Relaxed crystal structures

Sc3IrO (Cmcm), relaxed in r2SCAN+rVV10:
{"group": "Cmcm", "cell": {"a": 3.278, "b": 11.511, "c": 8.455}, "sites": [["Sc", "4c", 0, 0.0526, 0.25], ["Sc", "8f", 0, 0.3667, 0.0593], ["Ir", "4c", 0, 0.74, 0.25], ["O", "4a", 0, 0, 0]]}

Sc3Ir5Si2 (P4/mbm), relaxed in r2SCAN+rVV10:
{"group": "P4/mbm", "cell": {"a": 9.48, "c": 3.46}, "sites": [["Sc", "2a", 0, 0, 0], ["Sc", "4g", 0.173, 0.673, 0], ["Ir", "2c", 0, 0.5, 0.5], ["Ir", "8j", 0.0704, 0.2124, 0.5], ["Si", "4g", 0.3739, 0.8739, 0]]}

Sc4Ir7Ga6 (Im-3m), relaxed in r2SCAN+rVV10:
{"group": "Im-3m", "cell": {"a": 8.124}, "sites": [["Sc", "8c", 0.25, 0.25, 0.25], ["Ir", "2a", 0, 0, 0], ["Ir", "12d", 0.25, 0, 0.5], ["Ga", "12e", 0.3079, 0, 0]]}

Sc7Ir2S2 (Imm2), relaxed in r2SCAN+rVV10:
{"group": "Imm2", "cell": {"a": 3.645, "b": 13.714, "c": 8.429}, "sites": [["Sc", "2a", 0, 0, 0], ["Sc", "4d", 0, 0.1195, 0.409], ["Sc", "4d", 0, 0.3195, 0.6306], ["Sc", "4d", 0, 0.3651, 0.2496], ["Ir", "4d", 0, 0.2371, 0.9323], ["S", "2a", 0, 0, 0.6561], ["S", "2b", 0, 0.5, 0.7523]]}

Sc3Ni2Ir (P-3m1), relaxed in r2SCAN+rVV10:
{"group": "P-3m1", "cell": {"a": 4.473, "c": 10.974}, "sites": [["Sc", "2c", 0, 0, 0.2471], ["Sc", "2d", "1/3", "2/3", 0.0813], ["Sc", "2d", "1/3", "2/3", 0.5838], ["Ni", "1a", 0, 0, 0], ["Ni", "1b", 0, 0, 0.5], ["Ni", "2d", "1/3", "2/3", 0.8326], ["Ir", "2d", "1/3", "2/3", 0.3325]]}

Sc7Ir2S2 (Imm2), relaxed in r2SCAN:
{"group": "Imm2", "cell": {"a": 3.656, "b": 13.747, "c": 8.47}, "sites": [["Sc", "2a", 0, 0, 0], ["Sc", "4d", 0, 0.1199, 0.4088], ["Sc", "4d", 0, 0.3191, 0.6302], ["Sc", "4d", 0, 0.3653, 0.2502], ["Ir", "4d", 0, 0.2368, 0.9317], ["S", "2a", 0, 0, 0.655], ["S", "2b", 0, 0.5, 0.7517]]}

Sc3Ni2Ir (P4/mmm), relaxed in r2SCAN+rVV10:
{"group": "P4/mmm", "cell": {"a": 3.141, "c": 9.593}, "sites": [["Ir", "1a", 0, 0, 0], ["Ni", "2g", 0, 0, 0.3369], ["Sc", "2h", 0.5, 0.5, 0.1719], ["Sc", "1d", 0.5, 0.5, 0.5]]}
